Relaxed surfaces of Ba8Ti6O21 (P4/nmm)

Miller indices refer to the conventional cell with roughly a = 4.0 Å, c = 60.4 Å. A slab's termination, or an adsorbate's site, needn't be the most stable one. Unless it was free, the lattice is the bulk crystal's, which may come from another functional.

A (001) slab (16 Ba, 42 O and 12 Ti atoms), relaxed in r2SCAN+rVV10+U with the first 58 atoms held:
70
Lattice="3.9778 0 0 0 3.9778 0 0 0 73.4875" pbc="T T F"
O 2.983 2.983 12.581
O 0.994 0.994 15.003
Ba 2.983 2.983 15.118
Ti 0.994 0.994 16.956
O 2.983 0.994 16.985
O 0.994 2.983 16.985
O 0.994 0.994 18.999
Ba 2.983 2.983 19.019
Ti 0.994 0.994 20.986
O 2.983 0.994 20.99
O 0.994 2.983 20.99
O 0.994 0.994 22.99
Ba 2.983 2.983 22.993
Ti 0.994 0.994 24.984
O 2.983 0.994 24.984
O 0.994 2.983 24.984
O 0.994 0.994 26.981
Ba 2.983 2.983 26.981
Ti 0.994 0.994 28.977
O 2.983 0.994 28.976
O 0.994 2.983 28.976
O 0.994 0.994 30.972
Ba 2.983 2.983 30.97
Ti 0.994 0.994 32.974
O 2.983 0.994 32.971
O 0.994 2.983 32.971
Ba 2.983 2.983 34.949
O 0.994 0.994 34.962
Ti 0.994 0.994 36.998
O 2.983 0.994 36.984
O 0.994 2.983 36.984
O 0.994 0.994 38.939
Ba 2.983 2.983 38.887
Ba 0.994 0.994 41.704
O 2.983 2.983 41.652
O 2.983 0.994 43.607
O 0.994 2.983 43.607
Ti 2.983 2.983 43.593
Ba 0.994 0.994 45.642
O 2.983 2.983 45.629
O 2.983 0.994 47.62
O 0.994 2.983 47.62
Ti 2.983 2.983 47.617
Ba 0.994 0.994 49.621
O 2.983 2.983 49.619
O 2.983 0.994 51.615
O 0.994 2.983 51.615
Ti 2.983 2.983 51.614
Ba 0.994 0.994 53.61
O 2.983 2.983 53.61
O 2.983 0.994 55.607
O 0.994 2.983 55.607
Ti 2.983 2.983 55.607
Ba 0.994 0.994 57.598
O 2.983 2.983 57.601
O 2.983 0.994 59.6
O 0.994 2.983 59.6
Ti 2.983 2.983 59.605
O 0.994 0.994 7.839
Ba 2.983 2.983 8.584
O 0.994 0.994 9.33
O 2.983 2.983 11.116
Ba 0.994 0.994 11.928
Ba 0.994 0.994 61.571
O 2.983 2.983 61.589
O 2.983 0.994 63.626
O 0.994 2.983 63.626
Ti 2.983 2.983 63.643
Ba 0.994 0.994 65.507
O 2.983 2.983 65.549

A (001) slab (16 Ba, 42 O and 12 Ti atoms), relaxed in r2SCAN+rVV10+U with the first 56 atoms held:
70
Lattice="3.9778 0 0 0 3.9778 0 0 0 73.1964" pbc="T T F"
O 2.983 0.994 13.868
O 0.994 2.983 13.868
Ti 2.983 2.983 13.865
Ba 0.994 0.994 15.869
O 2.983 2.983 15.866
O 2.983 0.994 17.863
O 0.994 2.983 17.863
Ti 2.983 2.983 17.862
Ba 0.994 0.994 19.858
O 2.983 2.983 19.858
O 2.983 0.994 21.855
O 0.994 2.983 21.855
Ti 2.983 2.983 21.855
Ba 0.994 0.994 23.846
O 2.983 2.983 23.849
O 2.983 0.994 25.848
O 0.994 2.983 25.848
Ti 2.983 2.983 25.853
Ba 0.994 0.994 27.82
O 2.983 2.983 27.84
O 2.983 0.994 29.854
O 0.994 2.983 29.854
Ti 2.983 2.983 29.883
Ba 0.994 0.994 31.721
O 2.983 2.983 31.835
O 0.994 0.994 34.258
Ba 2.983 2.983 34.887
O 0.994 0.994 35.726
O 2.983 2.983 37.47
Ba 0.994 0.994 38.309
O 2.983 2.983 38.939
O 0.994 0.994 41.361
Ba 2.983 2.983 41.476
Ti 0.994 0.994 43.313
O 2.983 0.994 43.343
O 0.994 2.983 43.343
O 0.994 0.994 45.357
Ba 2.983 2.983 45.377
Ti 0.994 0.994 47.344
O 2.983 0.994 47.348
O 0.994 2.983 47.348
O 0.994 0.994 49.347
Ba 2.983 2.983 49.351
Ti 0.994 0.994 51.341
O 2.983 0.994 51.341
O 0.994 2.983 51.341
O 0.994 0.994 53.339
Ba 2.983 2.983 53.339
Ti 0.994 0.994 55.335
O 2.983 0.994 55.334
O 0.994 2.983 55.334
O 0.994 0.994 57.33
Ba 2.983 2.983 57.327
Ti 0.994 0.994 59.332
O 2.983 0.994 59.328
O 0.994 2.983 59.328
O 2.983 2.983 7.921
Ba 0.994 0.994 7.961
O 2.983 0.994 9.842
O 0.994 2.983 9.842
Ti 2.983 2.983 9.826
Ba 0.994 0.994 11.898
O 2.983 2.983 11.881
O 0.994 0.994 61.316
Ba 2.983 2.983 61.299
Ti 0.994 0.994 63.371
O 2.983 0.994 63.354
O 0.994 2.983 63.354
Ba 2.983 2.983 65.235
O 0.994 0.994 65.276

A (103) slab (48 Ba, 126 O and 36 Ti atoms), relaxed in r2SCAN+rVV10+U with the first 76 atoms held:
210
Lattice="3.9778 0 0 0 61.2827 0 0 0 27.6939" pbc="T T F"
O 0.994 30.807 11.802
O 2.983 41.403 11.878
O 2.983 51.581 11.87
O 0.994 1.118 11.991
O 0.994 11.317 11.988
O 0.994 21.508 11.983
Ba 2.983 23.34 12.347
Ba 0.994 33.295 12.296
O 0.994 43.36 12.266
Ti 2.983 43.36 12.266
Ba 0.994 53.521 12.256
Ba 2.983 3.114 12.387
Ti 0.994 13.276 12.377
O 2.983 13.276 12.377
O 2.983 35.127 12.659
O 2.983 45.318 12.655
O 2.983 55.518 12.652
O 0.994 5.055 12.772
O 0.994 15.232 12.765
O 2.983 25.828 12.841
O 0.994 47.275 13.043
Ti 2.983 47.276 13.044
Ba 0.994 57.384 13.022
O 2.983 27.269 13.127
Ba 0.994 37.122 13.055
Ba 2.983 7.017 13.162
Ti 0.994 17.197 13.155
O 2.983 17.193 13.154
O 2.983 39.055 13.439
O 2.983 49.233 13.432
O 0.994 19.146 13.542
O 0.994 8.973 13.55
Ba 2.983 29.802 13.63
O 0.994 60.096 13.561
Ba 0.994 41.019 13.829
O 0.994 51.193 13.821
Ti 2.983 51.197 13.822
Ti 0.994 0.717 13.939
O 2.983 0.73 13.941
Ba 2.983 10.929 13.939
Ti 0.994 21.15 13.94
O 2.983 21.121 13.934
O 2.983 32.796 14.224
O 2.983 42.972 14.217
O 2.983 53.146 14.209
O 0.994 2.714 14.335
O 0.994 12.888 14.327
O 0.994 23.065 14.32
O 0.994 34.739 14.61
Ti 2.983 34.711 14.604
Ba 0.994 44.931 14.606
O 0.994 55.13 14.603
Ti 2.983 55.144 14.605
Ti 0.994 4.664 14.722
O 2.983 4.667 14.723
Ba 2.983 14.841 14.715
Ba 0.994 26.058 14.914
O 2.983 36.715 15.002
O 2.983 46.888 14.994
O 2.983 57.047 14.983
O 0.994 6.627 15.112
O 0.994 16.805 15.105
O 0.994 28.592 15.417
O 0.994 38.668 15.39
Ti 2.983 38.664 15.389
Ba 0.994 48.844 15.382
Ti 0.994 8.584 15.501
O 2.983 8.585 15.501
Ba 2.983 18.739 15.489
Ba 2.983 59.76 15.522
O 0.994 30.033 15.703
O 2.983 40.629 15.779
O 2.983 50.806 15.772
O 0.994 0.343 15.892
O 0.994 10.542 15.889
O 0.994 20.734 15.885
O 2.983 52.595 8.016
O 0.994 22.574 8.113
O 0.994 43.95 8.104
O 2.983 13.747 8.209
Ba 0.994 54.233 8.32
Ba 2.983 24.131 8.411
Ba 0.994 33.894 8.442
Ti 2.983 44.352 8.427
Ti 0.994 14.194 8.526
O 0.994 31.557 8.589
Ba 2.983 3.988 8.654
O 2.983 46.059 8.665
O 0.994 15.875 8.755
O 2.983 35.935 8.772
O 2.983 56.381 8.752
O 0.994 5.815 8.891
O 0.994 48.008 9.1
O 2.983 17.88 9.186
O 2.983 26.536 9.248
Ba 0.994 37.784 9.182
Ba 0.994 58.092 9.172
Ba 2.983 7.808 9.326
Ti 2.983 48.177 9.265
Ti 0.994 18.122 9.364
O 2.983 49.956 9.471
O 0.994 19.836 9.603
O 2.983 27.893 9.607
O 2.983 39.862 9.564
O 0.994 9.723 9.702
Ba 2.983 30.553 9.688
Ti 2.983 51.975 9.651
O 0.994 60.876 9.745
Ti 0.994 22.073 9.821
O 2.983 1.603 9.857
Ba 0.994 41.626 9.942
O 0.994 52.049 9.886
O 2.983 21.953 10.013
Ba 2.983 11.612 10.053
O 2.983 43.743 10.131
Ti 0.994 1.324 10.183
O 0.994 13.573 10.247
O 0.994 3.471 10.255
O 2.983 33.624 10.275
O 2.983 54.01 10.265
O 0.994 23.879 10.414
Ti 2.983 35.445 10.61
Ti 2.983 55.868 10.608
O 0.994 35.565 10.681
Ba 0.994 45.774 10.708
O 0.994 55.95 10.662
O 2.983 5.441 10.784
Ti 0.994 5.471 10.812
Ba 2.983 15.729 10.804
O 2.983 47.657 11.035
O 2.983 57.926 11.029
O 0.994 17.536 11.146
Ba 0.994 26.846 11.066
O 2.983 37.536 11.054
O 0.994 7.382 11.161
Ti 2.983 39.369 11.421
Ba 0.994 49.786 11.448
Ba 2.983 19.715 11.533
O 0.994 39.442 11.455
O 2.983 9.328 11.572
Ti 0.994 9.367 11.594
Ba 2.983 60.413 11.689
O 0.994 29.366 11.773
Ba 0.994 32.459 16.201
O 0.994 42.633 16.199
Ba 0.994 52.825 16.214
O 2.983 12.527 16.306
Ba 2.983 22.678 16.285
Ti 2.983 42.436 16.256
Ba 2.983 2.179 16.383
Ti 0.994 12.372 16.39
O 0.994 4.252 16.64
O 2.983 34.379 16.566
O 2.983 44.613 16.606
O 2.983 54.695 16.568
O 0.994 14.495 16.703
O 2.983 25.097 16.716
O 2.983 26.563 16.851
Ba 0.994 36.286 16.957
Ti 2.983 46.407 17.034
O 0.994 46.54 16.995
Ba 0.994 56.704 16.992
Ba 2.983 6.162 17.102
Ti 0.994 16.326 17.133
O 2.983 16.411 17.1
O 2.983 38.24 17.34
O 0.994 8.148 17.414
O 0.994 59.197 17.452
O 0.994 18.364 17.646
O 2.983 48.522 17.566
Ti 2.983 50.571 17.6
Ti 0.994 20.488 17.711
Ba 2.983 29.339 17.782
O 0.994 50.325 17.864
O 2.983 61.142 17.86
O 2.983 20.21 17.996
O 0.994 22.185 18.139
O 2.983 32.097 18.062
Ba 0.994 40.179 18.131
O 2.983 42.313 18.085
O 2.983 52.283 18.135
Ti 0.994 61.248 18.118
Ba 2.983 10.092 18.247
O 0.994 12.217 18.204
O 0.994 1.919 18.276
Ti 2.983 33.915 18.39
Ti 2.983 54.48 18.422
Ti 0.994 3.848 18.497
Ba 0.994 25.964 18.523
O 0.994 33.946 18.508
Ba 0.994 44.062 18.465
O 0.994 54.294 18.519
O 2.983 3.81 18.573
Ba 2.983 13.995 18.579
O 0.994 28.166 18.8
O 2.983 56.218 18.818
O 2.983 46.141 18.902
O 0.994 16.02 19.007
O 2.983 35.764 19.016
O 0.994 5.634 19.052
Ba 0.994 47.98 19.141
Ba 2.983 17.866 19.239
Ti 2.983 37.767 19.195
O 2.983 7.577 19.318
Ti 0.994 7.688 19.292
O 0.994 37.66 19.253
Ba 2.983 59.053 19.469
O 2.983 39.434 19.775
O 0.994 60.577 19.764
O 0.994 9.346 19.852

A (101) slab (48 Ba, 126 O and 36 Ti atoms), relaxed in r2SCAN+rVV10+U with the first 78 atoms held:
210
Lattice="3.9778 0 0 0 60.2411 0 0 0 27.7451" pbc="T T F"
Ti 0.994 2.699 11.772
O 2.983 2.713 11.773
O 0.994 4.731 11.907
O 2.983 34.282 11.869
Ti 0.994 6.714 12.038
O 2.983 6.718 12.038
Ti 2.983 36.23 11.998
O 0.994 36.259 12
O 2.983 38.269 12.133
O 0.994 8.712 12.17
Ti 0.994 10.703 12.302
O 2.983 10.704 12.302
O 0.994 40.256 12.264
Ti 2.983 40.252 12.264
O 0.994 12.694 12.434
O 2.983 42.251 12.396
O 0.994 44.241 12.528
Ti 2.983 44.241 12.528
Ti 0.994 14.687 12.566
O 2.983 14.687 12.566
O 0.994 16.677 12.697
O 2.983 46.233 12.66
Ti 0.994 18.676 12.83
O 2.983 18.672 12.829
O 0.994 48.224 12.792
Ti 2.983 48.225 12.792
O 2.983 50.216 12.924
O 0.994 20.659 12.961
Ti 0.994 22.698 13.096
O 2.983 22.668 13.094
O 0.994 52.21 13.056
Ti 2.983 52.213 13.056
O 0.994 24.646 13.225
O 2.983 54.196 13.187
O 0.994 56.215 13.321
Ti 2.983 56.228 13.321
Ba 0.994 27.691 13.426
O 2.983 58.165 13.45
Ba 2.983 0.683 13.632
O 0.994 30.268 13.597
O 0.994 31.734 13.694
O 0.994 2.582 13.758
Ba 2.983 4.613 13.892
Ba 0.994 34.265 13.861
O 0.994 6.587 14.023
O 2.983 36.128 13.985
Ba 0.994 38.158 14.119
Ba 2.983 8.583 14.155
O 2.983 40.125 14.249
O 0.994 10.572 14.287
Ba 2.983 12.563 14.418
Ba 0.994 42.123 14.381
O 2.983 44.109 14.513
O 0.994 14.556 14.55
Ba 0.994 46.102 14.645
Ba 2.983 16.542 14.682
O 0.994 18.541 14.814
O 2.983 48.093 14.776
Ba 2.983 20.508 14.944
Ba 0.994 50.082 14.908
O 2.983 52.078 15.04
O 0.994 22.537 15.078
Ba 2.983 24.4 15.202
Ba 0.994 54.052 15.171
O 2.983 56.084 15.305
O 2.983 26.931 15.369
Ba 0.994 57.982 15.431
O 2.983 28.397 15.466
O 0.994 0.5 15.613
Ba 2.983 30.974 15.637
Ti 0.994 2.437 15.741
O 2.983 2.45 15.742
O 2.983 34.019 15.838
O 0.994 4.469 15.876
Ti 0.994 6.452 16.007
O 2.983 6.455 16.007
O 0.994 35.997 15.969
Ti 2.983 35.968 15.967
O 2.983 6.724 7.862
O 2.983 34.847 7.927
Ti 0.994 7.171 8.113
O 0.994 8.885 8.124
Ti 2.983 36.58 8.129
O 0.994 36.725 8.062
O 2.983 38.744 8.116
O 2.983 10.893 8.29
O 0.994 40.665 8.297
Ti 0.994 11.113 8.417
O 0.994 12.875 8.411
Ti 2.983 40.51 8.384
O 2.983 42.679 8.388
O 0.994 44.615 8.547
O 2.983 14.895 8.561
Ti 2.983 44.467 8.639
Ti 0.994 15.07 8.679
O 0.994 16.855 8.673
O 2.983 46.646 8.654
O 2.983 18.873 8.832
O 0.994 48.587 8.804
Ti 0.994 19.024 8.942
O 0.994 20.824 8.94
Ti 2.983 48.449 8.901
O 2.983 50.621 8.914
O 2.983 22.864 9.103
O 0.994 52.557 9.062
Ti 0.994 22.993 9.216
Ti 2.983 52.452 9.167
O 2.983 54.57 9.194
O 0.994 24.783 9.339
O 0.994 56.526 9.354
Ti 2.983 56.467 9.464
Ba 0.994 34.443 9.602
O 2.983 58.478 9.629
Ba 2.983 0.807 9.713
O 0.994 2.89 9.823
Ba 2.983 4.688 9.939
O 0.994 6.796 9.893
Ba 0.994 28.153 9.864
O 0.994 30.453 9.991
O 2.983 36.486 10.032
O 0.994 31.902 10.069
Ba 0.994 38.436 10.095
Ba 2.983 8.905 10.168
O 0.994 10.818 10.261
O 2.983 40.448 10.267
Ba 0.994 42.411 10.334
Ba 2.983 12.887 10.386
O 0.994 14.815 10.534
O 2.983 44.414 10.518
Ba 2.983 16.846 10.638
Ba 0.994 46.39 10.586
O 0.994 18.791 10.803
O 2.983 48.39 10.777
Ba 0.994 50.374 10.845
Ba 2.983 20.788 10.902
O 2.983 52.364 11.04
O 0.994 22.74 11.085
Ba 0.994 54.338 11.114
Ba 2.983 24.648 11.165
O 2.983 56.319 11.333
Ba 0.994 58.234 11.401
O 2.983 27.127 11.459
O 0.994 0.774 11.557
O 2.983 28.593 11.574
Ba 2.983 31.424 11.633
O 0.994 8.529 16.105
O 2.983 37.963 16.16
O 2.983 10.489 16.321
O 0.994 39.978 16.277
Ti 2.983 40.025 16.288
Ti 0.994 10.377 16.373
O 2.983 41.953 16.416
O 0.994 12.482 16.457
O 0.994 43.955 16.549
Ti 0.994 14.364 16.629
O 2.983 14.45 16.594
Ti 2.983 44.014 16.569
O 0.994 16.447 16.723
O 2.983 45.934 16.682
O 0.994 47.934 16.814
Ti 2.983 47.997 16.836
Ti 0.994 18.359 16.877
O 2.983 18.417 16.851
O 2.983 49.912 16.947
O 0.994 20.413 16.986
Ti 0.994 22.382 17.128
O 2.983 22.379 17.095
O 0.994 51.913 17.078
Ti 2.983 51.981 17.1
O 2.983 53.888 17.221
O 0.994 24.373 17.265
Ba 0.994 27.251 17.347
O 0.994 55.905 17.335
Ti 2.983 55.986 17.392
O 0.994 30.098 17.505
O 2.983 57.865 17.512
Ba 2.983 0.336 17.599
O 0.994 2.301 17.682
O 0.994 31.544 17.839
Ba 0.994 34.179 17.796
O 0.994 6.534 17.875
O 2.983 35.807 17.943
Ba 0.994 37.954 18.001
Ba 2.983 8.202 18.092
Ba 2.983 4.322 18.187
O 0.994 10.354 18.241
O 2.983 39.842 18.195
Ba 2.983 12.246 18.349
Ba 0.994 41.889 18.293
O 0.994 14.322 18.517
O 2.983 43.825 18.464
Ba 2.983 16.248 18.604
Ba 0.994 45.866 18.563
O 2.983 47.805 18.73
O 0.994 18.293 18.776
Ba 2.983 20.21 18.849
Ba 0.994 49.845 18.828
O 2.983 26.555 18.966
O 2.983 51.784 18.997
O 0.994 22.272 19.05
Ba 2.983 24.084 19.094
O 2.983 27.999 19.066
Ba 0.994 53.817 19.09
Ba 2.983 30.315 19.216
O 2.983 55.775 19.285
O 0.994 60.199 19.329
Ba 0.994 57.768 19.437
Ti 0.994 2.024 19.569
O 2.983 1.917 19.666
O 0.994 3.764 19.91

A (101) slab (48 Ba, 126 O and 36 Ti atoms), relaxed in r2SCAN+rVV10+U with the first 76 atoms held:
210
Lattice="3.9778 0 0 0 60.2411 0 0 0 27.6698" pbc="T T F"
Ba 2.983 12.826 11.737
Ba 0.994 42.385 11.7
O 2.983 44.372 11.832
O 0.994 14.819 11.869
Ba 2.983 16.805 12.001
Ba 0.994 46.365 11.963
O 0.994 18.803 12.133
O 2.983 48.355 12.095
Ba 0.994 50.345 12.227
Ba 2.983 20.77 12.263
O 0.994 22.8 12.397
O 2.983 52.341 12.359
Ba 2.983 24.663 12.521
Ba 0.994 54.315 12.49
O 2.983 56.346 12.624
O 2.983 27.194 12.688
Ba 0.994 58.245 12.75
O 2.983 28.659 12.785
O 0.994 0.763 12.932
Ba 2.983 31.237 12.956
Ti 0.994 2.699 13.06
O 2.983 2.713 13.061
O 0.994 4.731 13.195
O 2.983 34.282 13.157
Ti 0.994 6.714 13.326
O 2.983 6.718 13.326
Ti 2.983 36.23 13.286
O 0.994 36.259 13.288
O 2.983 38.269 13.421
O 0.994 8.712 13.458
Ti 0.994 10.703 13.59
O 2.983 10.704 13.59
O 0.994 40.256 13.552
Ti 2.983 40.252 13.552
O 0.994 12.694 13.722
O 2.983 42.251 13.684
O 0.994 44.241 13.816
Ti 2.983 44.241 13.816
Ti 0.994 14.687 13.854
O 2.983 14.687 13.854
O 2.983 46.233 13.948
O 0.994 16.677 13.985
Ti 0.994 18.676 14.118
O 2.983 18.672 14.117
O 0.994 48.224 14.08
Ti 2.983 48.225 14.08
O 0.994 20.659 14.249
O 2.983 50.216 14.212
O 0.994 52.21 14.344
Ti 2.983 52.213 14.344
Ti 0.994 22.698 14.384
O 2.983 22.668 14.382
O 0.994 24.646 14.513
O 2.983 54.196 14.475
O 0.994 56.215 14.609
Ti 2.983 56.228 14.609
Ba 0.994 27.691 14.714
O 2.983 58.165 14.738
Ba 2.983 0.683 14.92
O 0.994 30.268 14.885
O 0.994 2.582 15.046
O 0.994 31.734 14.982
Ba 0.994 34.265 15.149
Ba 2.983 4.613 15.18
O 0.994 6.587 15.311
O 2.983 36.128 15.273
Ba 2.983 8.583 15.443
Ba 0.994 38.158 15.407
O 2.983 40.125 15.537
O 0.994 10.572 15.575
Ba 2.983 12.563 15.706
Ba 0.994 42.123 15.669
O 0.994 14.556 15.838
O 2.983 44.109 15.801
Ba 0.994 46.102 15.933
Ba 2.983 16.542 15.97
O 0.994 15.223 7.959
Ba 2.983 16.875 8.034
Ba 0.994 46.779 8.122
O 2.983 48.631 8.131
O 0.994 19.111 8.165
Ba 2.983 20.96 8.343
Ba 0.994 50.672 8.306
O 0.994 23.127 8.424
O 2.983 52.6 8.405
Ba 0.994 54.633 8.572
O 2.983 56.636 8.642
Ba 2.983 24.948 8.667
Ba 0.994 58.662 8.797
O 2.983 27.467 8.987
O 0.994 0.972 9.087
O 2.983 2.942 9.088
O 2.983 28.919 9.12
Ti 0.994 2.99 9.205
O 0.994 4.91 9.202
O 2.983 6.92 9.337
O 2.983 34.623 9.281
O 0.994 36.574 9.277
Ba 2.983 31.271 9.368
Ti 2.983 36.422 9.396
O 2.983 38.647 9.405
Ti 0.994 6.989 9.45
O 0.994 8.868 9.462
O 0.994 40.625 9.545
O 2.983 10.866 9.634
Ti 0.994 14.752 9.648
Ti 0.994 10.937 9.738
O 0.994 12.793 9.726
Ti 2.983 40.422 9.657
O 2.983 42.658 9.657
O 0.994 44.649 9.675
O 2.983 46.494 9.783
O 2.983 14.935 9.887
O 0.994 16.988 9.977
Ti 0.994 18.824 10.013
Ti 2.983 44.39 9.988
O 2.983 18.975 10.104
O 0.994 48.499 10.064
Ti 2.983 48.542 10.058
O 0.994 21.012 10.22
O 2.983 50.465 10.182
Ti 0.994 22.905 10.301
O 0.994 52.474 10.32
Ti 2.983 52.537 10.311
O 2.983 22.965 10.381
O 2.983 54.46 10.426
O 0.994 25.009 10.484
Ti 2.983 56.56 10.542
O 0.994 56.487 10.582
Ba 0.994 27.813 10.705
O 2.983 58.465 10.663
Ba 2.983 0.975 10.875
O 0.994 30.569 10.932
O 0.994 32.037 11.043
O 0.994 2.877 11.079
Ba 2.983 4.866 11.11
Ba 0.994 34.549 11.147
O 0.994 6.833 11.318
O 2.983 36.448 11.259
Ba 2.983 8.818 11.383
Ba 0.994 38.411 11.374
O 2.983 40.431 11.51
O 0.994 10.787 11.605
O 2.983 48.141 16.065
O 0.994 18.497 16.16
Ba 2.983 20.517 16.296
Ba 0.994 50.11 16.287
O 0.994 22.48 16.411
O 2.983 52.095 16.351
Ba 2.983 24.379 16.523
O 2.983 26.891 16.627
Ba 0.994 54.061 16.56
O 2.983 56.051 16.591
O 2.983 28.359 16.738
Ba 0.994 57.953 16.795
O 0.994 0.463 17.006
Ba 2.983 31.115 16.965
Ti 0.994 2.368 17.127
O 2.983 2.441 17.088
O 0.994 4.468 17.243
O 2.983 33.918 17.185
O 0.994 35.963 17.289
Ti 0.994 6.391 17.359
O 2.983 6.454 17.35
Ti 2.983 36.023 17.369
O 2.983 37.916 17.449
O 0.994 8.462 17.487
Ti 0.994 10.385 17.612
O 2.983 10.429 17.606
O 0.994 39.953 17.565
Ti 0.994 14.537 17.682
Ti 2.983 40.104 17.657
O 2.983 41.94 17.693
O 0.994 43.993 17.783
O 0.994 12.434 17.887
O 2.983 46.135 17.943
Ti 2.983 47.991 17.932
O 2.983 14.279 17.994
O 0.994 16.27 18.013
Ti 0.994 18.506 18.013
Ti 2.983 44.176 18.022
O 0.994 48.061 18.035
O 2.983 18.302 18.125
O 2.983 50.06 18.208
Ti 2.983 51.939 18.219
O 0.994 20.281 18.265
Ti 0.994 22.506 18.274
Ba 0.994 27.657 18.301
O 0.994 52.007 18.333
O 2.983 22.353 18.393
O 0.994 24.305 18.389
O 0.994 30.009 18.55
O 2.983 54.018 18.467
Ti 2.983 55.938 18.465
O 0.994 55.986 18.582
O 2.983 57.956 18.583
O 0.994 31.461 18.682
Ba 2.983 0.266 18.873
O 0.994 2.291 19.028
Ba 0.994 33.98 19.003
Ba 2.983 4.294 19.098
O 2.983 35.801 19.246
O 0.994 6.328 19.265
Ba 0.994 37.968 19.327
Ba 2.983 8.256 19.364
O 0.994 10.297 19.538
Ba 2.983 12.149 19.548
O 2.983 39.817 19.505
Ba 0.994 42.052 19.636
O 2.983 43.705 19.711
